Relaxed structures: I4/mcm Mo2B(001) on Pnma YScO3(100)

3 cells of Mo2B(001) on 2 of YScO3(100), with [010] along [001]; the film is strained by −2.1% and −5.0% in the plane and +3.4% along its normal. The learned potential PET-MAD placed the film on the substrate, for up to three pairs of terminations. DFT then relaxed up to 6 Å on each side of the interface, with the rest of the substrate held and the rest of the film rigid, and the same atoms of each slab alone.

The strained slab of I4/mcm Mo2B(001) alone (30 B and 60 Mo atoms), relaxed in r2SCAN+rVV10:
90
Lattice="5.4169 0 0 0 15.7767 0 0 0 24" pbc="T T F"
B 1.526 0.865 6.734
B 4.234 3.494 6.733
B 1.526 6.124 6.734
B 4.234 8.753 6.733
B 1.526 11.383 6.734
B 4.234 14.012 6.733
Mo 3.315 1.744 7.533
Mo 0.607 2.616 7.533
Mo 2.444 4.373 7.533
Mo 5.152 5.245 7.533
Mo 3.315 7.003 7.533
Mo 0.607 7.874 7.533
Mo 2.444 9.632 7.533
Mo 5.152 10.504 7.533
Mo 3.315 12.262 7.533
Mo 0.607 13.133 7.533
Mo 2.444 14.891 7.533
Mo 5.152 15.763 7.533
B 1.525 0.865 8.729
B 4.234 3.495 8.732
B 1.525 6.124 8.73
B 4.234 8.753 8.732
B 1.525 11.383 8.73
B 4.234 14.012 8.732
Mo 5.176 1.769 9.951
Mo 2.467 2.589 9.952
Mo 0.583 4.399 9.952
Mo 3.291 5.219 9.953
Mo 5.176 7.028 9.951
Mo 2.467 7.848 9.952
Mo 0.583 9.658 9.952
Mo 3.291 10.478 9.953
Mo 5.176 12.287 9.951
Mo 2.467 13.107 9.952
Mo 0.583 14.916 9.952
Mo 3.291 15.737 9.953
B 1.526 0.864 11.206
B 4.233 3.495 11.201
B 1.526 6.123 11.206
B 4.233 8.754 11.201
B 1.526 11.382 11.206
B 4.233 14.012 11.201
Mo 3.311 1.757 12.415
Mo 0.6 2.603 12.414
Mo 2.448 4.382 12.415
Mo 5.157 5.234 12.413
Mo 3.311 7.016 12.415
Mo 0.6 7.862 12.414
Mo 2.448 9.641 12.415
Mo 5.157 10.493 12.413
Mo 3.311 12.274 12.415
Mo 0.6 13.12 12.414
Mo 2.448 14.9 12.415
Mo 5.157 15.752 12.413
B 1.526 0.864 13.625
B 4.234 3.495 13.64
B 1.526 6.123 13.625
B 4.234 8.753 13.64
B 1.526 11.382 13.625
B 4.234 14.012 13.64
Mo 5.168 1.765 14.864
Mo 2.454 2.59 14.863
Mo 0.595 4.402 14.864
Mo 3.296 5.223 14.864
Mo 5.168 7.024 14.864
Mo 2.454 7.849 14.863
Mo 0.595 9.661 14.864
Mo 3.296 10.482 14.864
Mo 5.168 12.283 14.864
Mo 2.454 13.107 14.863
Mo 0.595 14.92 14.864
Mo 3.296 15.741 14.864
B 1.524 0.864 16.212
B 4.234 3.496 16.168
B 1.524 6.123 16.212
B 4.234 8.755 16.168
B 1.524 11.382 16.212
B 4.234 14.013 16.168
Mo 3.323 1.772 17.237
Mo 0.595 2.602 17.24
Mo 2.446 4.379 17.236
Mo 5.14 5.224 17.237
Mo 3.323 7.031 17.237
Mo 0.595 7.861 17.24
Mo 2.446 9.638 17.236
Mo 5.14 10.483 17.237
Mo 3.323 12.29 17.237
Mo 0.595 13.12 17.24
Mo 2.446 14.897 17.236
Mo 5.14 15.742 17.237
